Pb8S2Te5Se (P2/m)

This crystal was derived from Ba4SSe3 (R-3m; itself a constructed crystal) by replacing Ba by Pb, then replacing 83.3% of the Se by Te in an ordered pattern.

VASP relaxed the cell in HSE06, with PBE PAW potentials (S, Se, Te_GW, Pb_d), a 450 eV cutoff, Gaussian smearing of 0.02 eV, 25% exact exchange screened at 0.2 1/Å, and energies, forces and stresses corrected to twice the k-points along each axis by r2SCAN's change. A copy was also relaxed with r2SCAN (VASP).

Computing times, on virtual CPUs of a shared Intel Xeon server
Method | k-points | One run
HSE06 (VASP) | 4×2×1 | 5.7 min on 16 CPUs
r2SCAN (VASP) | 6×4×2 | 3.9 min on 8 CPUs
HSE12 (VASP) | 3×2×1 | 7 min on 4 CPUs
One run is the wall time to compute the 16-atom cell from scratch, at fixed geometry with those k-points, plus any analysis of its bands, orbitals and charges, which differs between methods. Semilocal runs correct the energies, forces and stresses of HSE06 (VASP) for a coarse k-mesh, and a single run's time leaves them out.

Spin-orbit coupling is left out of the properties listed below, though the crystal holds Pb and Te. The formation energy's elemental references include the S8 molecule. The HSE06 k-mesh is coarse, which can put its gap about 0.05 eV off.

The crystal is monoclinic (P2/m). Its primitive cell in extended XYZ format, in Å:
16
Lattice="-2.2388 3.8777 0 -6.7137 -3.8761 0.0022 2.2344 1.29 14.6257" pbc="T T T"
S -0.002 2.584 7.313
S -2.24 -1.293 7.314
Te 0 0 0
Te -0.005 -0.003 10.805
Te -4.477 0 10.902
Te -4.474 -2.583 3.823
Te -2.241 1.291 3.726
Se -4.476 0.001 0.001
Pb -0.013 -0.007 5.715
Pb -4.465 0.007 5.738
Pb -4.467 -2.579 8.913
Pb -2.253 1.284 8.89
Pb -6.653 -1.256 1.863
Pb -2.3 -1.328 1.796
Pb -0.066 2.547 12.765
Pb -2.179 -1.258 12.832

Band gap (eV): HSE06 gives 0.90, r2SCAN gives 0.80
Formation energy (eV/atom): HSE06 gives −0.488, r2SCAN gives −0.555
Volume per atom (Å³): HSE06 gives 31.73, r2SCAN gives 31.98

In HSE06 the gap is nearly direct in this ordered cell; the valence edge is mainly Te p and Pb s. PBEsol in the program GPAW disagrees on the band gap, giving 0.27 eV. The tight-binding model GFN1-xTB disagrees on the volume per atom, giving 27.63 Å³.

At 0 K, the machine-learned potential PET-OMAD-S finds no imaginary vibration in a supercell of 32 atoms. Its HSE06 energy of mixing from Pb4SSe3 and Pb4STe3 in the R-3m structure is +5 meV/atom.